Computed properties of V2PSe2 (R-3m)

V2PSe2 was derived from Ti2PSe2 (R-3m; itself a constructed crystal) by replacing Ti by V.

rev-vdW-DF2: plane-wave DFT (VASP), gave the structure
r2SCAN+D3(BJ): meta-GGA DFT (VASP), at the rev-vdW-DF2 geometry
HLE17: meta-GGA DFT (VASP), at the rev-vdW-DF2 geometry

Computing times, on virtual CPUs of a shared AMD EPYC server
Method | k-points | One run
rev-vdW-DF2 (VASP) | 12×12×12 | not given
r2SCAN+D3(BJ) (VASP) | 12×12×12 | not given
HLE17 (VASP) | 12×12×12 | not given
RPA@r2SCAN (VASP) | n/a | not given
PBEsol+DMFT (w2dynamics) | 12×12×12 | 10 min on 8 CPUs
One run is the wall time to compute the 5-atom cell from scratch, at fixed geometry with those k-points, plus any analysis of its bands, orbitals and charges, which differs between methods. The RPA's time for a cell covers about twenty starts of its program, on the primitive cell and several k-meshes, which count as one run. DMFT's k-points and times are for primitive cells, which can have fewer atoms, and one run covers its bands and all the iterations of its loop.

A machine-learned potential finds that this structure, once disturbed, distorts and gains at least 12 meV per atom. The formation energy's elemental references include orthorhombic P. HLE17 is the meta-GGA TPSS with its exchange raised by a quarter and its correlation halved, for band gaps. The density of states is a broadened average over interpolated bands, and can be 20% or more from the value at the Fermi level itself.

The crystal is trigonal (R-3m). Its primitive cell in JSON:
{"lattice_angstrom": [[-1.707, 2.9567, 0.0], [1.707, 2.9567, 0.0], [-1.707, -0.9856, -8.6642]], "species": ["P", "V", "V", "Se", "Se"], "fractional": [[0.0, 0.0, 0.0], [0.3813, 0.2373, 0.856], [0.6187, 0.7627, 0.144], [0.2236, 0.5528, 0.3292], [0.7764, 0.4472, 0.6708]]}

The RPA's numerical error is about 5 meV per atom in a crystal with a clear gap and 15 in one without, or at times three times that, so it doesn't resolve smaller differences. In RPA@r2SCAN (VASP), at the rev-vdW-DF2 geometry and so with some strain energy, this crystal's formation energy from the elements is −0.685 eV/atom.

Property | Method and value
Formation energy (eV/atom) | rev-vdW-DF2 gives −0.655
Volume per atom (Å³) | rev-vdW-DF2 gives 17.49
Density of states at E_F (states/eV per atom) | rev-vdW-DF2 gives 0.87, r2SCAN+D3(BJ) gives 0.78, HLE17 gives 0.98

It has no band gap in rev-vdW-DF2, and the states at the Fermi level are mainly V d. Dynamical mean-field theory (PBEsol+DMFT in w2dynamics; U = 4.9 eV and J = 0.64 eV on V d; a static U of 2 eV on P p and 3 eV on Se p) describes the paramagnet at 600 K. Such results depend on U and J, and some true Mott insulators stay metals. The paramagnet is a Fermi liquid. It has a mass enhancement of 1.5 and no large unscreened d moment.